Relaxed point defects in RhMg2 (I4/mmm)

Each is one defect in a periodic cell, named by the atoms that it adds and removes. Nearby atoms may have rearranged, and its site needn't be the most stable one. Unless it was free, the lattice is the bulk crystal's, which may come from another functional.

One interstitial H atom (HMg8Rh4), relaxed in r2SCAN with the lattice free:
13
Lattice="-0.0164 6.4092 0.0176 -6.4322 6.4253 0.0281 4.8159 -4.8055 4.966" pbc="T T T"
Rh 0.015 3.201 0.086
Rh -6.335 6.413 0.106
Rh -3.293 6.414 0.126
H -1.606 6.404 0.106
Rh -3.227 9.611 0.131
Mg -1.602 4.772 1.547
Mg -1.588 1.636 1.55
Mg -4.831 8.05 1.579
Mg -4.831 11.19 1.58
Mg 3.221 -3.176 3.62
Mg 3.208 -0.039 3.616
Mg 0.001 3.24 3.635
Mg 0.003 6.382 3.635
